Relaxed point defects in SiGeZn2Li2Ag2O8 (P21)

Each is one defect in a periodic cell, named by the atoms that it adds and removes. Nearby atoms may have rearranged, and its site needn't be the most stable one. Unless it was free, the lattice is the bulk crystal's, which may come from another functional.

Ge in place of one O atom (Ag16Ge9Li16O63Si8Zn16, charge -2), loosely relaxed in r2SCAN:
128
Lattice="6.8159 0 10.4476 6.8824 0 -10.4431 6.8492 10.6944 0.0023" pbc="T T T"
O 12.594 8.963 -9.944
O 8.756 1.536 -8.262
Ge 9.909 4.466 -8.164
Li 12.111 9.099 -8.082
Ge 10.391 6.708 -8.021
Ag 6.608 0.814 -7.822
Li 7.999 3.162 -7.523
O 11.859 7.451 -7.274
O 13.848 9.426 -6.984
O 10.229 1.188 -5.798
O 8.016 3.432 -5.612
Ag 10.184 4.538 -5.617
Ag 10.368 9.49 -5.489
Zn 12.107 7.071 -5.386
Li 8.613 7.151 -5.371
Si 13.775 9.646 -5.356
O 13.701 5.897 -5.285
O 6.873 0.564 -5.082
Li 5.139 1.707 -5.035
Zn 8.519 1.66 -4.992
Si 6.78 4.278 -4.995
O 12.466 8.917 -4.707
O 15.067 8.894 -4.684
O 10.364 6.69 -4.551
O 6.769 4.088 -3.368
O 13.654 4.065 -3.387
O 4.76 1.872 -3.15
O 11.622 1.824 -3.098
O 8.8 1.825 -3.049
Ge 10.332 6.38 -2.803
Zn 8.602 9.022 -2.787
Li 12.043 8.983 -2.805
Ag 13.772 6.332 -2.681
Ag 6.923 6.383 -2.719
Zn 15.389 9.02 -2.741
O 10.302 10.001 -2.677
O 17.122 9.972 -2.671
O 10.251 4.62 -2.643
Ag 6.743 1.061 -2.453
Li 8.503 3.656 -2.45
Zn 11.96 3.668 -2.493
Ge 10.224 1.027 -2.375
Ge 3.373 1.058 -2.415
Zn 5.152 3.645 -2.391
O 8.929 7.194 -2.092
O 11.745 7.165 -2.079
O 15.762 7.197 -2.079
O 13.713 9.425 -1.82
O 3.369 1.334 -0.655
O 10.199 1.264 -0.609
O 14.81 3.509 -0.56
O 5.578 3.52 -0.505
O 8.152 3.598 -0.511
O 12.227 3.622 -0.543
Li 8.576 7.101 -0.177
Si 6.971 9.706 -0.188
Si 13.682 9.699 -0.199
Ag 3.356 4.584 -0.118
O 6.846 5.928 -0.074
Zn 5.238 7.09 -0.089
Zn 12.065 7.07 -0.118
Li 15.422 7.146 -0.116
Ag 17.219 9.616 -0.104
Ag 10.359 9.698 -0.062
O 6.811 0.629 0.04
O 13.754 0.636 0.047
O 13.64 5.91 -0.019
Ag 10.182 4.31 0.102
Zn 1.684 1.83 0.24
Li 5.087 1.78 0.244
Zn 8.443 1.753 0.151
Li 11.954 1.777 0.185
Si 6.834 4.298 0.18
Si 13.564 4.279 0.151
O 12.394 8.942 0.47
O 8.286 8.986 0.481
O 14.969 8.996 0.487
O 10.314 6.672 0.678
O 17.197 7.353 0.718
O 13.473 3.909 1.75
O 6.881 4.018 1.797
O 8.783 1.895 2.102
O 11.588 1.891 2.105
O 4.814 1.655 2.159
Ge 10.326 6.394 2.441
Li 12.08 8.903 2.439
Zn 8.561 8.962 2.439
Zn 15.304 9.149 2.389
Ag 6.8 6.301 2.511
O 17.097 10.054 2.492
O 10.193 4.64 2.689
Ag 14.271 5.976 2.678
O 10.308 9.844 2.669
Ag 6.851 1.017 2.771
Ge 10.186 1.085 2.816
Zn 5.189 3.596 2.783
Li 8.479 3.671 2.835
Zn 11.884 3.704 2.821
Ge 3.387 0.92 2.883
O 11.841 7.051 3.077
O 8.889 7.15 3.142
O 15.87 7.577 3.297
O 13.663 9.442 3.46
O 10.172 1.301 4.583
O 5.554 3.464 4.772
O 8.137 3.572 4.791
O 12.259 3.614 4.77
Li 8.534 7.044 5.047
Zn 12.092 7.043 5.024
Si 13.712 9.656 5.085
O 13.707 5.896 5.164
Ag 10.333 9.484 5.15
O 6.803 0.575 5.373
Li 5.085 1.709 5.44
Zn 8.424 1.695 5.391
Si 6.796 4.274 5.424
Ag 10.177 4.255 5.403
O 15.043 8.972 5.739
O 12.448 8.86 5.758
O 10.345 6.642 5.894
O 8.774 1.849 7.329
Ge 10.318 6.44 7.666
Li 12.071 9.005 7.683
Ag 6.749 1.086 8.033
Li 8.415 3.628 8.036
O 10.254 4.677 7.975
O 11.735 7.219 8.373
O 13.784 9.438 8.637

Ge in place of one O atom (Ag16Ge9Li16O63Si8Zn16, charge +3, atomic moments summing to 0.7 μB), loosely relaxed in r2SCAN:
128
Lattice="6.8159 0 10.4476 6.8824 0 -10.4431 6.8492 10.6944 0.0023" pbc="T T T"
O 12.481 8.898 -9.926
O 8.896 2.083 -8.356
O 10.257 4.565 -8.117
Ge 10.346 6.407 -8.089
Li 12.073 8.955 -7.985
Ag 6.831 0.92 -7.704
Ge 8.533 3.778 -7.545
O 11.772 7.079 -7.33
O 13.759 9.384 -7.011
O 10.156 1.396 -5.854
O 12.148 3.702 -5.569
Zn 12.031 7.039 -5.359
Li 8.595 7.142 -5.391
Si 13.747 9.623 -5.384
O 13.667 5.948 -5.247
Ag 10.364 9.663 -5.234
O 6.867 0.566 -5.145
Li 5.199 1.729 -4.955
Ag 9.503 4.158 -5.01
Zn 8.475 1.608 -4.888
Si 6.883 4.394 -4.822
O 12.437 8.895 -4.723
O 15.069 8.934 -4.712
O 10.295 6.489 -4.609
O 13.56 4.067 -3.342
O 6.76 4.12 -3.229
O 8.766 1.794 -2.987
O 11.601 1.816 -3.043
O 4.799 1.855 -3.04
Ge 10.297 6.325 -2.831
Ag 13.784 6.394 -2.755
Li 12.062 8.949 -2.76
Zn 8.563 9.024 -2.75
Zn 15.397 8.996 -2.763
Ag 6.945 6.483 -2.678
O 10.182 4.562 -2.588
O 17.107 9.959 -2.618
O 10.279 10.007 -2.516
Ag 6.733 0.934 -2.418
Zn 11.918 3.642 -2.38
Ge 10.214 1.008 -2.311
Ge 3.379 1.076 -2.336
Zn 5.113 3.644 -2.283
Li 8.423 3.599 -2.27
O 11.731 7.101 -2.135
O 8.951 7.199 -2.084
O 15.785 7.152 -2.13
O 13.764 9.355 -1.753
O 10.201 1.28 -0.555
O 3.348 1.447 -0.565
O 14.91 3.563 -0.524
O 7.987 3.508 -0.389
O 12.276 3.604 -0.41
O 5.338 3.587 -0.317
Li 8.572 7.032 -0.162
Zn 5.27 7.099 -0.201
Zn 12.022 7.064 -0.183
Li 15.336 7.204 -0.22
Ag 10.331 9.54 -0.097
Si 6.894 9.643 -0.135
Si 13.75 9.616 -0.129
Zn 1.498 1.684 0.004
O 6.798 5.896 -0.027
O 13.671 5.93 0.003
Ag 17.19 9.601 -0.018
O 6.883 0.538 0.137
Ag 10.092 4.233 0.137
O 13.679 0.565 0.208
Li 5.295 1.527 0.164
Si 13.62 4.309 0.155
Zn 8.477 1.7 0.269
Li 11.931 1.727 0.273
Si 6.712 4.287 0.278
O 8.217 8.92 0.505
O 12.425 8.89 0.506
O 17.185 6.797 0.631
O 15.051 8.913 0.561
O 10.339 6.55 0.686
Li 3.796 2.993 0.755
O 13.721 3.975 1.813
O 6.747 4.063 1.906
O 4.719 1.916 2.085
O 8.802 1.848 2.202
O 11.653 1.852 2.19
Ag 13.76 6.449 2.45
Zn 8.516 8.968 2.447
Li 12.065 9.012 2.438
Ag 6.967 6.368 2.519
Ge 10.349 6.376 2.46
Zn 15.416 9.032 2.498
O 10.191 10.049 2.551
O 17.124 9.998 2.675
Ag 6.747 1.065 2.813
O 10.332 4.633 2.832
Ge 3.362 1.075 2.853
Ge 10.228 1.068 2.903
Li 8.451 3.648 2.892
Zn 12 3.633 2.899
Zn 5.212 3.658 2.979
O 15.759 7.142 3.127
O 8.943 7.192 3.148
O 11.773 7.205 3.108
O 13.759 9.435 3.439
O 10.214 1.403 4.657
O 12.682 3.487 4.748
O 7.937 3.558 4.793
Li 8.522 7.053 5.036
Zn 12.087 7.122 5.053
Si 13.729 9.7 5.063
O 13.712 5.971 5.226
Ag 10.311 9.571 5.163
O 6.799 0.631 5.301
Ag 10.199 4.194 5.301
Zn 8.43 1.75 5.427
Li 5.058 1.79 5.505
Si 6.668 4.336 5.48
O 12.425 8.954 5.717
O 15.048 9.002 5.748
O 10.337 6.638 5.786
O 8.761 1.816 7.392
Ge 10.313 6.412 7.537
Li 12.029 9.017 7.666
O 10.249 4.627 7.752
Ag 6.725 0.983 7.928
Li 8.373 3.618 7.924
O 11.708 7.182 8.303
O 13.728 9.452 8.682
Ag 9.763 4.956 10.024

Ge in place of one O atom (Ag16Ge9Li16O63Si8Zn16, charge -1, atomic moments summing to 0.7 μB), loosely relaxed in r2SCAN:
128
Lattice="6.8159 0 10.4476 6.8824 0 -10.4431 6.8492 10.6944 0.0023" pbc="T T T"
O 12.567 8.984 -9.945
O 8.751 1.526 -8.257
Ge 9.971 4.41 -8.133
Li 12.106 9.102 -8.067
Ge 10.377 6.667 -8.014
Ag 6.599 0.803 -7.824
Li 7.976 3.143 -7.539
O 11.817 7.449 -7.276
O 13.842 9.412 -6.991
O 10.237 1.2 -5.802
O 8.078 3.479 -5.633
Ag 10.238 4.451 -5.525
Zn 12.109 7.087 -5.381
Li 8.611 7.151 -5.382
Ag 10.381 9.541 -5.435
Si 13.783 9.652 -5.365
O 13.689 5.896 -5.293
O 6.886 0.574 -5.104
Li 5.149 1.711 -5.032
Zn 8.526 1.672 -4.996
Si 6.81 4.29 -5.005
O 12.473 8.926 -4.71
O 15.076 8.901 -4.695
O 10.359 6.659 -4.578
O 6.78 4.079 -3.381
O 13.668 4.092 -3.357
O 8.803 1.832 -3.054
O 11.627 1.827 -3.079
O 4.771 1.876 -3.135
Ge 10.328 6.379 -2.819
Zn 8.597 9.026 -2.787
Li 12.047 8.992 -2.801
Zn 15.396 9.024 -2.753
Ag 6.93 6.386 -2.731
Ag 13.775 6.378 -2.702
O 10.3 10.004 -2.67
O 17.126 9.977 -2.654
O 10.25 4.618 -2.638
Ag 6.753 1.052 -2.47
Zn 11.967 3.672 -2.48
Ge 10.223 1.035 -2.366
Ge 3.377 1.062 -2.408
Zn 5.162 3.655 -2.391
Li 8.495 3.656 -2.432
O 8.927 7.193 -2.105
O 11.74 7.172 -2.103
O 15.777 7.201 -2.091
O 13.725 9.427 -1.822
O 3.369 1.34 -0.648
O 10.186 1.279 -0.602
O 14.828 3.518 -0.53
O 5.485 3.608 -0.463
O 8.083 3.595 -0.491
O 12.234 3.626 -0.524
Li 8.582 7.108 -0.184
Si 6.958 9.715 -0.19
Si 13.692 9.703 -0.202
Ag 3.279 4.56 -0.126
Zn 5.266 7.13 -0.119
Zn 12.065 7.073 -0.143
Li 15.407 7.159 -0.146
Ag 17.21 9.594 -0.104
Ag 10.361 9.684 -0.062
O 6.804 0.632 0.038
O 13.742 0.643 0.044
O 13.651 5.921 -0.044
O 6.843 5.95 -0.034
Ag 10.152 4.296 0.082
Zn 1.676 1.803 0.238
Li 5.087 1.782 0.239
Zn 8.434 1.753 0.158
Li 11.947 1.775 0.178
Si 6.79 4.323 0.214
Si 13.567 4.294 0.157
O 12.41 8.936 0.466
O 8.27 8.991 0.479
O 14.993 9.008 0.481
O 10.319 6.663 0.66
O 17.204 7.208 0.69
O 6.83 4.033 1.831
O 13.484 3.973 1.771
O 8.775 1.893 2.11
O 11.587 1.883 2.1
O 4.809 1.647 2.152
Ge 10.33 6.388 2.422
Li 12.084 8.899 2.429
Zn 8.561 8.96 2.434
Zn 15.304 9.146 2.397
Ag 6.811 6.347 2.526
O 17.086 10.042 2.513
Ag 14.142 6.058 2.63
O 10.19 4.634 2.67
O 10.312 9.836 2.664
Ag 6.845 0.997 2.763
Ge 10.182 1.083 2.816
Li 8.47 3.676 2.842
Zn 11.877 3.696 2.815
Ge 3.384 0.908 2.882
Zn 5.22 3.517 2.877
O 11.849 7.043 3.061
O 8.903 7.151 3.135
O 15.8 7.495 3.233
O 13.671 9.43 3.456
O 10.18 1.312 4.582
O 5.562 3.441 4.835
O 8.142 3.583 4.806
O 12.306 3.605 4.751
Li 8.545 7.045 5.039
Zn 12.099 7.049 5.009
Si 13.723 9.653 5.08
O 13.722 5.908 5.165
Ag 10.342 9.489 5.156
O 6.816 0.572 5.363
Zn 8.432 1.701 5.395
Ag 10.208 4.242 5.391
Li 5.096 1.676 5.47
Si 6.809 4.28 5.454
O 15.059 8.969 5.728
O 12.458 8.861 5.752
O 10.356 6.636 5.875
O 8.781 1.855 7.333
Ge 10.325 6.439 7.645
Li 12.068 9.008 7.674
Ag 6.761 1.081 8.017
Li 8.418 3.63 8.041
O 10.257 4.678 7.964
O 11.744 7.211 8.358
O 13.773 9.435 8.638

Ge in place of one Li atom (Ag16Ge9Li15O64Si8Zn16, charge +3), loosely relaxed in r2SCAN:
128
Lattice="6.8159 0 10.4476 6.8824 0 -10.4431 6.8492 10.6944 0.0023" pbc="T T T"
O 12.47 8.911 -9.957
O 8.859 1.875 -8.374
Ge 10.327 6.452 -8.022
Li 12.097 8.991 -8.02
O 10.318 4.665 -7.881
Ag 6.8 0.999 -7.717
Li 8.526 3.681 -7.645
O 11.774 7.177 -7.318
O 13.799 9.405 -7.05
O 10.31 1.334 -5.944
O 8.153 3.599 -5.713
Li 8.583 7.072 -5.406
Zn 12.11 7.082 -5.362
Ag 10.362 9.53 -5.356
Si 13.791 9.662 -5.428
O 13.711 5.918 -5.298
O 6.932 0.6 -5.198
Li 5.193 1.718 -5.074
Zn 8.546 1.758 -5.11
Ag 10.245 4.264 -5.076
Si 6.84 4.317 -5.048
O 12.479 8.948 -4.752
O 15.089 8.934 -4.74
O 10.365 6.643 -4.567
O 6.814 4.048 -3.415
O 13.666 4.049 -3.395
O 8.882 1.894 -3.167
O 4.878 1.814 -3.086
O 11.68 1.837 -3.11
Ag 6.893 6.411 -2.786
Ge 10.339 6.386 -2.803
Zn 8.526 8.958 -2.812
Li 12.08 8.962 -2.833
Zn 15.385 9.022 -2.789
Ag 6.935 0.965 -2.671
Ag 13.762 6.356 -2.74
O 17.107 9.984 -2.687
Zn 5.096 3.717 -2.647
O 10.284 9.941 -2.583
Ge 3.456 0.993 -2.478
O 10.299 4.631 -2.527
Ge 10.255 1.043 -2.441
Li 8.517 3.665 -2.441
Zn 12.016 3.655 -2.417
O 8.911 7.161 -2.096
O 11.751 7.194 -2.096
O 15.745 7.215 -2.086
O 13.713 9.502 -1.804
O 10.234 1.276 -0.671
O 3.558 1.299 -0.615
O 8.078 3.533 -0.498
O 14.947 3.546 -0.496
O 12.342 3.573 -0.471
O 5.484 3.362 -0.414
Li 8.525 6.999 -0.201
Zn 12.072 7.004 -0.155
Zn 5.183 7.1 -0.171
Li 15.372 7.171 -0.176
Ag 10.255 9.313 -0.211
Si 6.898 9.618 -0.184
Si 13.632 9.669 -0.189
O 6.695 5.816 -0.093
O 13.712 5.925 -0.072
Ag 17.205 9.604 -0.1
Ag 3.215 4.532 0.041
O 13.738 0.545 0.094
O 6.547 0.677 0.073
Ag 10.229 4.287 0.09
Ge 5.091 1.724 0.203
Li 11.982 1.716 0.198
Zn 1.526 1.761 0.18
Zn 8.657 1.827 0.233
Si 6.817 4.244 0.23
Si 13.649 4.303 0.188
O 8.181 8.852 0.485
O 12.382 8.9 0.481
O 15.001 9.18 0.51
O 10.322 6.631 0.652
O 17.131 6.775 0.669
O 6.788 3.941 1.831
O 13.661 4.042 1.809
O 4.753 1.834 1.959
O 8.786 1.796 2.14
O 11.612 1.828 2.107
Ge 10.321 6.367 2.418
Zn 8.54 8.945 2.42
Li 12.056 8.962 2.443
Ag 6.89 6.345 2.508
Ag 13.741 6.335 2.511
Zn 15.364 9.05 2.461
O 10.264 9.962 2.467
O 10.285 4.603 2.648
O 17.112 9.963 2.587
Ge 3.307 0.986 2.782
Zn 12.013 3.64 2.786
Ge 10.231 1.019 2.854
Li 8.535 3.635 2.853
Zn 5.144 3.822 2.867
Ag 6.81 1.188 3.02
O 8.892 7.139 3.118
O 11.726 7.174 3.127
O 15.72 7.218 3.129
O 13.716 9.487 3.414
O 10.206 1.295 4.615
O 5.498 3.563 4.744
O 12.346 3.578 4.742
O 8.115 3.556 4.783
Li 8.55 7.059 5.037
Si 13.725 9.667 5.049
Zn 12.052 7.072 5.076
Ag 10.319 9.581 5.138
O 13.679 5.94 5.166
O 6.853 0.599 5.348
Ag 10.225 4.285 5.263
Si 6.805 4.303 5.428
Li 5.135 1.731 5.453
Zn 8.487 1.725 5.453
O 12.422 8.925 5.7
O 15.045 8.945 5.7
O 10.313 6.591 5.889
O 8.833 1.828 7.435
Li 12.024 9.011 7.641
Ge 10.282 6.423 7.658
Ag 6.759 0.976 7.972
Li 8.447 3.653 8.031
O 10.266 4.666 8.029
O 11.707 7.215 8.336
O 13.725 9.396 8.636

Ge in place of one Li atom (Ag16Ge9Li15O64Si8Zn16, charge +1), loosely relaxed in r2SCAN:
128
Lattice="6.8159 0 10.4476 6.8824 0 -10.4431 6.8492 10.6944 0.0023" pbc="T T T"
O 12.501 8.916 -9.793
O 8.796 1.799 -8.289
Ge 10.333 6.483 -8.048
Ge 12.072 9.331 -7.856
Ag 6.766 0.908 -7.739
O 10.366 4.747 -7.728
Li 8.511 3.64 -7.625
O 11.755 7.43 -7.397
O 13.985 9.158 -6.944
O 10.255 1.29 -5.854
O 8.128 3.56 -5.699
O 13.698 5.931 -5.358
Li 8.582 7.095 -5.404
Ag 10.413 9.602 -5.37
Zn 12.128 7.076 -5.34
Si 13.882 9.597 -5.344
O 6.948 0.533 -5.229
Li 5.142 1.688 -5.068
Zn 8.519 1.728 -5.051
Ag 10.225 4.243 -5.1
Si 6.82 4.292 -5.038
O 12.526 8.914 -4.729
O 10.372 6.679 -4.603
O 15.166 8.91 -4.63
O 6.803 4.056 -3.411
O 13.652 4.105 -3.412
O 4.786 1.824 -3.148
O 8.825 1.839 -3.104
O 11.666 1.839 -3.081
Ag 6.906 6.361 -2.763
Ge 10.333 6.406 -2.834
Zn 8.521 9.008 -2.796
Li 12.055 9.009 -2.808
Ag 13.768 6.38 -2.736
Zn 15.433 9.002 -2.697
O 10.247 9.982 -2.707
O 10.291 4.647 -2.586
O 17.158 9.987 -2.617
Ag 6.794 1.048 -2.493
Ge 3.366 1.044 -2.433
Ge 10.242 1.059 -2.384
Zn 5.157 3.638 -2.437
Li 8.493 3.658 -2.422
Zn 12.01 3.674 -2.431
O 8.912 7.19 -2.132
O 11.749 7.198 -2.128
O 15.772 7.16 -2.088
O 13.73 9.443 -1.842
O 3.352 1.292 -0.666
O 10.184 1.299 -0.621
O 5.467 3.611 -0.48
O 8.074 3.586 -0.494
O 12.342 3.572 -0.486
O 14.962 3.566 -0.463
Li 8.588 7.049 -0.206
Li 15.37 7.034 -0.204
Zn 5.225 7.05 -0.169
Zn 12.072 7.052 -0.176
Ag 17.108 9.515 -0.229
Ag 10.324 9.597 -0.16
Si 13.695 9.65 -0.213
O 13.683 5.913 -0.056
O 6.84 5.956 -0.079
Si 6.932 9.651 -0.121
O 6.823 0.571 0.084
O 13.716 0.571 0.127
Zn 8.419 1.731 0.135
Ag 10.194 4.206 0.103
Ag 3.35 4.277 0.114
Zn 1.641 1.735 0.189
Li 5.107 1.738 0.188
Li 11.951 1.739 0.184
Si 6.783 4.332 0.178
Si 13.646 4.291 0.193
O 12.392 8.912 0.442
O 14.98 8.866 0.43
O 8.227 8.906 0.523
O 10.349 6.601 0.637
O 17.176 6.717 0.644
O 13.647 4.029 1.817
O 6.772 4.11 1.808
O 11.575 1.829 2.082
O 4.739 1.894 2.087
O 8.71 1.937 2.087
O 16.86 10.05 2.279
Ge 10.366 6.326 2.399
Zn 8.727 8.93 2.433
Li 12.042 8.972 2.4
Zn 15.207 8.986 2.364
Ag 6.925 6.34 2.517
Ag 13.798 6.305 2.501
O 10.343 9.993 2.556
Ag 6.733 1.028 2.744
Ge 10.109 1.093 2.735
O 10.3 4.578 2.668
Ge 3.374 1.049 2.825
Zn 12.01 3.614 2.801
Zn 5.151 3.675 2.806
Li 8.459 3.701 2.81
O 8.962 7.113 3.12
O 11.772 7.153 3.093
O 15.756 7.256 3.142
O 13.665 9.425 3.428
O 10.138 1.219 4.513
O 12.333 3.549 4.745
O 5.473 3.579 4.748
O 8.09 3.579 4.75
Li 8.609 7.064 5.029
Zn 12.068 7.067 5.049
O 13.681 5.914 5.139
Si 13.72 9.667 5.052
Ag 10.372 9.622 5.154
O 6.813 0.592 5.313
Ag 10.205 4.23 5.337
Li 5.118 1.731 5.438
Zn 8.433 1.727 5.373
Si 6.782 4.314 5.402
O 12.454 8.893 5.745
O 15.063 8.974 5.691
O 10.347 6.618 5.878
O 8.766 1.85 7.321
Ge 10.307 6.377 7.64
Li 12.038 8.984 7.653
O 10.26 4.624 7.913
Ag 6.78 0.971 7.975
Li 8.459 3.651 8.03
O 11.707 7.2 8.356
O 13.687 9.357 8.719

Ge in place of one Li atom (Ag16Ge9Li15O64Si8Zn16, charge +2, atomic moments summing to 0.8 μB), loosely relaxed in r2SCAN:
128
Lattice="6.8159 0 10.4476 6.8824 0 -10.4431 6.8492 10.6944 0.0023" pbc="T T T"
O 12.508 8.922 -9.746
O 8.755 1.788 -8.276
Ge 10.326 6.49 -8.052
Ge 12.101 9.246 -7.928
Ag 6.72 0.862 -7.775
O 10.392 4.764 -7.731
Li 8.502 3.643 -7.625
O 11.745 7.482 -7.4
O 13.864 9.154 -6.998
O 10.24 1.296 -5.853
O 8.123 3.567 -5.702
O 13.693 5.929 -5.377
Li 8.578 7.095 -5.388
Si 13.825 9.611 -5.362
O 6.922 0.544 -5.299
Zn 12.127 7.059 -5.292
Ag 10.386 9.624 -5.253
Li 5.139 1.717 -5.051
Zn 8.505 1.738 -5.055
Ag 10.222 4.234 -5.097
Si 6.816 4.3 -5.041
O 12.49 8.922 -4.729
O 15.128 8.92 -4.703
O 10.368 6.681 -4.593
O 6.799 4.056 -3.414
O 13.657 4.109 -3.421
O 4.782 1.816 -3.135
O 8.814 1.827 -3.11
O 11.665 1.839 -3.084
Ag 6.905 6.347 -2.758
Ge 10.325 6.403 -2.823
Zn 8.507 9.003 -2.765
Li 12.05 9.005 -2.772
Zn 15.417 9.002 -2.754
Ag 13.757 6.358 -2.705
O 10.235 9.979 -2.666
O 17.144 9.981 -2.663
O 10.287 4.643 -2.588
Ag 6.788 1.047 -2.49
Ge 3.36 1.046 -2.414
Ge 10.239 1.051 -2.401
Zn 5.153 3.641 -2.444
Li 8.491 3.652 -2.43
Zn 12.012 3.676 -2.44
O 8.901 7.183 -2.119
O 11.741 7.195 -2.117
O 15.766 7.175 -2.106
O 13.75 9.437 -1.833
O 3.337 1.301 -0.65
O 10.193 1.264 -0.633
O 5.469 3.619 -0.487
O 8.088 3.577 -0.494
O 12.344 3.595 -0.492
O 14.963 3.586 -0.463
Ag 17.132 9.477 -0.307
Zn 5.226 6.999 -0.189
Li 8.587 7.049 -0.197
Zn 12.068 7.064 -0.162
Li 15.365 7.065 -0.211
Si 13.717 9.669 -0.205
Ag 10.354 9.613 -0.132
Si 6.938 9.669 -0.114
O 6.844 5.945 -0.037
O 13.689 5.937 -0.049
O 6.823 0.59 0.075
O 13.703 0.58 0.146
Zn 8.439 1.722 0.124
Ag 10.198 4.24 0.079
Ag 3.353 4.287 0.095
Li 5.099 1.746 0.184
Zn 1.632 1.76 0.197
Li 11.948 1.767 0.157
Si 6.793 4.311 0.182
Si 13.647 4.313 0.192
O 8.226 8.917 0.525
O 12.427 8.916 0.46
O 15.027 8.927 0.453
O 10.34 6.621 0.65
O 17.18 6.761 0.648
O 6.789 4.048 1.807
O 13.647 4.045 1.815
O 8.743 1.817 2.09
O 11.608 1.848 2.079
O 4.705 1.898 2.079
O 17.091 9.973 2.339
Ge 10.35 6.339 2.409
Zn 8.718 8.92 2.424
Li 12.059 8.98 2.413
Zn 15.272 8.988 2.37
Ag 13.789 6.318 2.513
Ag 6.929 6.246 2.556
O 10.315 9.994 2.567
Ag 6.688 1.022 2.73
O 10.286 4.585 2.665
Ge 3.346 1.054 2.828
Ge 10.18 1.071 2.754
Li 8.478 3.633 2.793
Zn 5.155 3.661 2.809
Zn 12.014 3.659 2.8
O 8.936 7.127 3.126
O 11.757 7.163 3.1
O 15.765 7.263 3.154
O 13.73 9.435 3.421
O 10.165 1.194 4.522
O 5.471 3.576 4.747
O 8.091 3.571 4.737
O 12.324 3.563 4.742
Li 8.605 7.054 5.034
Si 13.738 9.674 5.05
O 13.681 5.922 5.14
Zn 12.07 7.072 5.052
Ag 10.375 9.624 5.135
O 6.83 0.599 5.304
Ag 10.196 4.245 5.331
Li 5.116 1.727 5.433
Zn 8.447 1.729 5.375
Si 6.784 4.307 5.393
O 12.457 8.906 5.719
O 15.057 8.969 5.722
O 10.344 6.631 5.874
O 8.768 1.848 7.322
Ge 10.301 6.384 7.634
Li 12.035 8.983 7.628
Ag 6.781 0.967 7.95
O 10.26 4.631 7.911
Li 8.458 3.654 8.026
O 11.704 7.205 8.355
O 13.658 9.357 8.738

Ge in place of one Ag atom (Ag15Ge9Li16O64Si8Zn16, charge +3), loosely relaxed in r2SCAN:
128
Lattice="6.8159 0 10.4476 6.8824 0 -10.4431 6.8492 10.6944 0.0023" pbc="T T T"
O 12.477 9.006 -9.96
O 10.367 4.482 -8.507
O 8.83 1.768 -8.261
Ge 10.355 6.292 -8.207
Li 12.086 8.984 -8.022
Ag 6.769 0.95 -7.683
Li 8.452 3.521 -7.597
O 11.757 7.023 -7.483
O 13.769 9.344 -7.037
O 10.223 1.252 -5.814
O 8.127 3.566 -5.66
Li 8.615 7.035 -5.462
O 13.691 5.94 -5.354
Zn 12.05 7.039 -5.443
Si 13.756 9.609 -5.414
Ag 10.359 9.615 -5.305
O 6.854 0.537 -5.146
Ag 10.2 4.171 -5.074
Li 5.146 1.709 -5.043
Zn 8.46 1.678 -5.049
Si 6.804 4.323 -5.041
O 12.439 8.862 -4.776
O 15.076 8.904 -4.735
O 10.361 6.526 -4.58
O 6.736 4.131 -3.401
O 13.671 4.113 -3.438
O 4.774 1.905 -3.113
O 8.788 1.903 -3.116
O 11.655 1.903 -3.122
Ag 6.946 6.479 -2.852
Ag 13.756 6.451 -2.85
Ge 10.35 6.371 -2.795
Zn 8.574 9.009 -2.795
Li 12.066 9.003 -2.81
Zn 15.401 9.122 -2.798
O 10.269 10.029 -2.602
O 17.111 10.08 -2.577
Ag 6.782 1.028 -2.488
Ge 3.363 1.092 -2.404
Ge 10.225 1.159 -2.401
Zn 5.154 3.666 -2.437
Li 8.422 3.681 -2.399
Zn 12.063 3.695 -2.399
O 10.317 4.631 -2.395
O 8.936 7.189 -2.115
O 11.761 7.199 -2.121
O 15.737 7.272 -2.134
O 13.747 9.433 -1.809
O 3.392 1.461 -0.658
O 10.218 1.535 -0.649
O 7.754 3.5 -0.566
O 12.804 3.499 -0.575
O 5.113 3.822 -0.285
Li 15.296 7.233 -0.284
Zn 5.358 7.257 -0.276
O 15.44 3.849 -0.192
Li 8.602 7.073 -0.21
Zn 12.102 7.071 -0.183
Si 6.938 9.697 -0.182
Si 13.737 9.68 -0.183
O 6.78 5.963 -0.061
O 13.793 5.994 -0.051
Ag 10.351 9.563 -0.119
Ag 17.192 9.792 -0.075
Ge 3.429 4.561 -0.048
O 6.816 0.604 0.075
O 13.773 0.624 0.075
Ag 10.216 4.161 0.068
Zn 8.424 1.757 0.15
Li 12.085 1.781 0.179
Zn 1.719 1.613 0.26
Li 5.107 1.596 0.271
Si 6.672 4.373 0.25
Si 13.853 4.401 0.26
O 17.202 6.382 0.363
O 8.221 8.934 0.488
O 12.455 8.911 0.486
O 15.08 8.99 0.472
O 10.368 6.59 0.613
O 6.736 4.067 1.841
O 13.724 4.075 1.849
O 8.794 1.83 2.086
O 11.636 1.822 2.08
O 4.779 1.735 2.15
Ge 10.33 6.339 2.376
Zn 8.543 8.95 2.442
Li 12.048 8.951 2.431
Zn 15.397 8.994 2.424
Ag 6.999 6.361 2.505
Ag 13.658 6.406 2.508
O 17.111 9.961 2.544
O 10.293 4.565 2.552
O 10.26 9.908 2.578
Ag 6.824 0.932 2.743
Ge 10.215 1.035 2.79
Zn 5.167 3.503 2.829
Li 8.465 3.616 2.778
Zn 12.033 3.626 2.764
Ge 3.364 0.955 2.877
O 15.77 7.051 2.933
O 8.947 7.137 3.136
O 11.695 7.151 3.156
O 13.764 9.324 3.42
O 10.184 1.29 4.558
O 8.045 3.547 4.712
O 5.419 3.62 4.738
O 12.327 3.585 4.723
Li 8.561 7.028 5.042
Si 13.743 9.606 5.041
O 13.691 5.936 5.126
Zn 12.035 7.037 5.095
Ag 10.325 9.528 5.149
Ag 10.168 4.161 5.187
O 6.84 0.538 5.288
Li 5.116 1.687 5.436
Zn 8.436 1.697 5.37
Si 6.767 4.327 5.378
O 12.428 8.882 5.708
O 15.063 8.893 5.706
O 10.35 6.372 5.959
O 8.773 1.9 7.331
Li 12.037 9.111 7.629
Ge 10.293 6.478 7.717
Ag 6.747 1.006 7.93
Li 8.374 3.638 8.005
O 11.734 7.3 8.287
O 10.282 4.787 8.482
O 13.744 9.431 8.644
